Relaxed structures from a DFT study of these cases:
- the reaction SiMe2(NMe2)2 → SiMe2(NMe2)* + NMe2* (SiMe2(NMe2)2 = bis(dimethylamino)dimethylsilane) on amorphous Ta2O5 with 4.7 OH per nm²
- the reaction O-H* + SiMe2(NMe2)2 → O-SiMe2(NMe2)* + HNMe2 (SiMe2(NMe2)2 = bis(dimethylamino)dimethylsilane) on amorphous Ta2O5 with 4.7 OH per nm²
- bis(dimethylamino)dimethylsilane adsorbed on amorphous Ta2O5 with 4.7 OH per nm²
- the reaction SiMe2(NMe2)2 → SiC6H18N2(H)* (in which the surface's O-H bond parts, with what it took from the surface in brackets; SiMe2(NMe2)2 = bis(dimethylamino)dimethylsilane) on amorphous Ta2O5 with 4.7 OH per nm²

They can include metastable forms and reference structures, such as a clean host or a free molecule. Learned potentials proposed many of the starting structures, and made any amorphous part.

A slab (C4H23NO66SiTa24), relaxed in r2SCAN+rVV10 with the first 49 atoms held:
119
Lattice="11.1278 0 0 -0.443 11.4116 0 0 0 35" pbc="T T F"
H 3.724 9.519 6
H 2.882 7.387 6.176
O 2.842 9.295 6.318
O 2.924 6.495 6.567
H 0.595 9.244 6.573
H 1.854 0.684 7.546
O 0.745 9.534 7.479
H 6.773 5.905 7.679
O 9.882 7.999 7.74
O 7.698 6.181 7.752
O 4.599 10.291 7.785
O 2.536 0.328 8.125
O 4.84 5.154 8.054
Ta 2.679 9.712 8.248
Ta 3.183 6.081 8.387
O 7.596 0.341 8.471
O 9.711 10.951 8.577
H 5.228 4.593 8.747
O 1.61 5.16 8.701
O 10.525 2.332 8.774
O 10.202 5.142 8.752
Ta 9.133 6.652 8.841
O 3.209 7.957 8.753
Ta 5.841 0.005 9.033
O 1.934 2.64 8.963
Ta 10.502 9.309 9.037
O 4.866 1.625 9.154
Ta 9.224 1.087 9.33
Ta 0.371 3.85 9.551
O 7.918 2.576 9.663
O 1.227 9.525 9.707
Ta 3.028 1.444 9.814
O 8.508 8.423 9.819
O 3.427 10.754 9.916
O -0.254 7.551 10.129
O 3.652 5.793 10.381
O 8.093 5.995 10.474
O 5.946 4.169 10.618
O 5.814 10.594 10.649
Ta 7.89 4.029 10.814
O 9.86 3.814 10.904
O 9.649 0.663 11.041
O 5.704 8.032 10.97
O 10.435 9.963 11.014
O 1.763 1.004 11.234
O 3.557 2.826 11.165
O 1.224 3.877 11.188
Ta 7.494 7.897 11.373
O 2.809 8.551 11.393
Ta 4.365 9.527 11.55
Ta 4.328 4.609 11.552
Ta 0.791 8.438 11.556
Ta 0.212 0.005 12.229
O 1.25 6.771 12.431
O -0.041 2.039 12.541
O 7.715 9.39 12.474
O 3.762 11.139 12.519
O 8.001 3.53 12.591
Ta 1.948 2.716 12.724
O 10.23 8.076 12.736
O 1 10.001 12.708
O 5.386 5.505 12.862
Ta 10.039 3.589 12.994
O 2.933 4.581 12.985
O 9.983 5.422 12.98
O 7.705 6.807 12.988
O 4.915 8.994 13.305
O 3.565 2.216 13.634
O 9.682 11.108 13.694
O 1.578 0.867 13.792
O 0.802 3.918 13.869
Ta 1.764 5.864 14.015
Ta 3.415 0.312 14.079
Ta 9.637 6.99 14.099
Ta 8.176 10.151 14.187
O 6.684 11.276 14.233
Ta 6.523 5.881 14.315
O 3.103 7.131 14.256
O 9.384 3.071 14.728
O 0.146 6.638 14.921
O 2.857 9.95 14.921
O 8.653 8.457 14.963
Ta 4.18 8.581 15.001
O 8.335 5.594 15.134
O 6.252 4.202 15.213
O 5.673 7.151 15.262
O 4.702 0.729 15.478
Ta 7.947 3.594 15.834
O 2.333 5.469 15.951
O 5.325 9.684 16.043
Ta 6.388 0.133 16.091
O 7.298 1.902 16.24
O 7.953 10.669 16.201
H 1.7 5.004 16.506
H 2.942 6.745 16.546
O 3.41 7.641 16.817
H 8.18 10.017 16.869
H 2.488 9.978 17.438
O 8.45 4.122 17.586
H 6.396 7.809 17.826
O 5.746 11.41 17.989
H 5.861 6.146 18.052
H 8.355 3.525 18.333
H 5.247 10.617 18.293
C 5.773 7.161 18.446
Si 4.007 7.709 18.387
C 2.719 10.153 18.488
H 2.931 11.22 18.613
N 3.892 9.375 18.891
H 2.994 5.549 19.012
H 1.833 9.909 19.091
H 1.85 6.871 19.275
C 2.899 6.578 19.368
H 6.171 7.155 19.463
C 4.221 9.613 20.297
H 3.158 6.583 20.429
H 4.459 10.67 20.45
H 5.096 9.031 20.59
H 3.39 9.353 20.97

A slab (C4H23NO66SiTa24), relaxed in r2SCAN+rVV10 with the first 49 atoms held:
119
Lattice="11.1278 0 0 -0.443 11.4116 0 0 0 35" pbc="T T F"
H 3.724 9.519 6
H 2.882 7.387 6.176
O 2.842 9.295 6.318
O 2.924 6.495 6.567
H 0.595 9.244 6.573
H 1.854 0.684 7.546
O 0.745 9.534 7.479
H 6.773 5.905 7.679
O 9.882 7.999 7.74
O 7.698 6.181 7.752
O 4.599 10.292 7.785
O 2.536 0.328 8.125
O 4.84 5.154 8.054
Ta 2.679 9.712 8.248
Ta 3.183 6.081 8.387
O 7.596 0.341 8.471
O 9.711 10.951 8.577
H 5.228 4.592 8.747
O 1.61 5.16 8.701
O 10.525 2.332 8.774
O 10.202 5.142 8.752
Ta 9.133 6.652 8.841
O 3.209 7.957 8.753
Ta 5.841 0.005 9.033
O 1.934 2.64 8.963
Ta 10.502 9.309 9.037
O 4.866 1.625 9.154
Ta 9.224 1.087 9.33
Ta 0.372 3.85 9.551
O 7.918 2.576 9.663
O 1.227 9.526 9.707
Ta 3.028 1.444 9.814
O 8.508 8.423 9.819
O 3.427 10.754 9.916
O -0.254 7.551 10.129
O 3.652 5.792 10.381
O 8.093 5.994 10.474
O 5.946 4.169 10.618
O 5.814 10.594 10.649
Ta 7.89 4.029 10.814
O 9.86 3.814 10.904
O 9.649 0.663 11.041
O 5.704 8.032 10.97
O 10.435 9.963 11.014
O 1.763 1.004 11.234
O 3.557 2.826 11.165
O 1.224 3.877 11.188
Ta 7.494 7.897 11.373
O 2.809 8.551 11.393
Ta 4.333 4.613 11.547
Ta 0.814 8.474 11.532
Ta 4.379 9.51 11.619
Ta 0.223 0.015 12.222
O 1.305 6.754 12.385
O -0.051 2.039 12.546
O 7.727 9.385 12.476
O 3.802 11.203 12.54
O 8.004 3.54 12.595
Ta 1.941 2.711 12.712
O 1.023 10.012 12.688
O 10.315 8.076 12.783
O 2.924 4.607 12.932
O 5.39 5.509 12.875
Ta 10.038 3.6 12.991
O 10.002 5.439 12.973
O 7.734 6.824 12.998
O 4.769 8.921 13.341
O 1.612 0.871 13.746
O 9.73 11.097 13.701
O 3.506 2.324 13.775
O 0.804 3.915 13.845
Ta 1.717 5.871 13.937
Ta 3.463 0.348 14.102
Ta 9.661 6.996 14.12
Ta 8.203 10.173 14.181
O 6.787 11.37 14.192
Ta 6.518 5.929 14.321
O 2.956 7.084 14.554
O 9.408 3.136 14.74
O 0.171 6.544 14.963
O 8.68 8.46 14.964
O 2.85 10.043 14.984
O 8.341 5.641 15.142
Ta 4.104 8.603 15.22
H 3.184 3.866 15.278
O 6.254 4.269 15.256
O 5.612 7.152 15.275
O 4.778 0.801 15.459
O 2.744 4.652 15.655
Ta 7.98 3.671 15.855
O 5.431 9.762 15.907
H 3.449 5.203 16.02
Ta 6.464 0.199 16.074
O 7.359 1.971 16.216
O 8.016 10.709 16.184
H 8.232 10.06 16.859
O 3.587 8.069 17.011
O 8.483 4.184 17.605
H 2.656 10.371 17.655
O 6.265 0.073 17.941
H 6.533 8.149 17.905
H 8.465 3.577 18.35
H 6.007 6.507 18.252
H 5.252 10.752 18.36
Si 4.161 8.109 18.535
C 5.931 7.545 18.587
C 2.902 10.549 18.701
H 3.532 0.207 18.835
N 4.105 9.794 19.07
H 3.073 6.017 19.26
H 2.037 10.272 19.319
C 3.065 7.053 19.606
H 2.03 7.401 19.568
H 6.369 7.599 19.585
C 4.45 10.02 20.474
H 4.674 11.08 20.632
H 3.384 7.054 20.651
H 5.338 9.448 20.744
H 3.633 9.739 21.152

A slab (C6H30N2O66SiTa24), relaxed in r2SCAN+rVV10 with the first 49 atoms held:
129
Lattice="11.1278 0 0 -0.443 11.4116 0 0 0 35" pbc="T T F"
H 3.724 9.519 6
H 2.882 7.387 6.176
O 2.842 9.295 6.318
O 2.924 6.495 6.567
H 0.595 9.244 6.573
H 1.854 0.684 7.546
O 0.745 9.534 7.479
H 6.773 5.905 7.679
O 9.882 7.999 7.74
O 7.698 6.181 7.752
O 4.599 10.292 7.785
O 2.536 0.328 8.125
O 4.84 5.154 8.054
Ta 2.679 9.712 8.248
Ta 3.183 6.081 8.387
O 7.596 0.341 8.471
O 9.711 10.951 8.577
H 5.228 4.592 8.747
O 1.61 5.16 8.701
O 10.525 2.332 8.774
O 10.202 5.142 8.752
Ta 9.133 6.652 8.841
O 3.209 7.957 8.753
Ta 5.841 0.005 9.033
O 1.934 2.64 8.963
Ta 10.502 9.309 9.037
O 4.866 1.625 9.154
Ta 9.224 1.087 9.33
Ta 0.372 3.85 9.551
O 7.918 2.576 9.663
O 1.227 9.526 9.707
Ta 3.028 1.444 9.814
O 8.508 8.423 9.819
O 3.427 10.754 9.916
O -0.254 7.551 10.129
O 3.652 5.792 10.381
O 8.093 5.994 10.474
O 5.946 4.169 10.618
O 5.814 10.594 10.649
Ta 7.89 4.029 10.814
O 9.86 3.814 10.904
O 9.649 0.663 11.041
O 5.704 8.032 10.97
O 10.435 9.963 11.014
O 1.763 1.004 11.234
O 3.557 2.826 11.165
O 1.224 3.877 11.188
Ta 7.494 7.897 11.373
O 2.809 8.551 11.393
Ta 4.333 4.609 11.549
Ta 0.812 8.424 11.546
Ta 4.377 9.519 11.605
Ta -0.194 11.405 12.208
O 1.228 6.738 12.39
O 7.718 9.41 12.467
O 3.786 11.226 12.515
O -0.048 2.023 12.583
O 7.974 3.498 12.567
Ta 1.932 2.731 12.719
O 1.007 9.984 12.712
O 10.243 8.094 12.757
O 5.385 5.505 12.886
Ta 9.991 3.569 13.012
O 2.919 4.615 12.962
O 9.939 5.421 13.009
O 7.708 6.832 13.007
O 4.839 9.014 13.336
O 3.563 2.33 13.715
O 9.742 11.093 13.708
O 1.662 0.87 13.752
O 0.777 3.921 13.844
Ta 1.737 5.846 14.009
Ta 3.519 0.414 14.086
Ta 9.656 6.995 14.102
O 2.986 7.261 14.219
Ta 8.226 10.156 14.155
Ta 6.515 5.926 14.325
O 6.781 11.364 14.258
O 9.313 3.198 14.717
O 0.156 6.583 14.962
O 8.669 8.488 14.975
O 2.944 10.124 15.041
Ta 4.008 8.555 15.13
O 6.343 4.227 15.207
O 8.345 5.726 15.197
O 5.63 7.199 15.253
O 4.904 0.843 15.454
H 0.219 1.063 15.723
H 3.132 4.555 15.801
O 2.409 5.19 15.775
Ta 6.593 0.379 16.077
H 2.383 2.328 16.148
Ta 8.016 3.845 16.06
O 5.48 9.705 16.083
H 10.667 4.236 16.192
O 8.036 10.735 16.188
O 7.45 2.048 16.395
H 6.159 9.101 16.407
C 0.106 0.979 16.809
H 3.03 6.929 16.781
O 3.394 7.83 16.792
H 8.394 10.218 16.914
H 10.166 0.983 17.028
O 10.079 4.09 16.953
H 0.516 0.008 17.117
C 2.196 2.129 17.213
H 2.684 1.181 17.472
N 0.779 2.067 17.505
H 2.68 2.922 17.784
N 7.571 4.689 17.797
H 5.845 3.472 17.873
O 6.347 0.116 17.973
H 9.12 6.083 17.994
Si 10.971 3.299 18.206
H 1.533 5.074 18.21
H 5.574 5.179 18.28
H 5.452 10.762 18.335
C 6.278 4.34 18.372
H 7.509 6.682 18.431
C 8.18 5.811 18.47
H 8.956 1.959 18.796
C 0.915 4.596 18.974
C 9.654 2.617 19.318
H 6.387 4.091 19.435
H 0.296 5.368 19.435
H 8.369 5.595 19.531
H 1.569 4.185 19.745
H 9.066 3.414 19.776
H 10.125 2.04 20.118
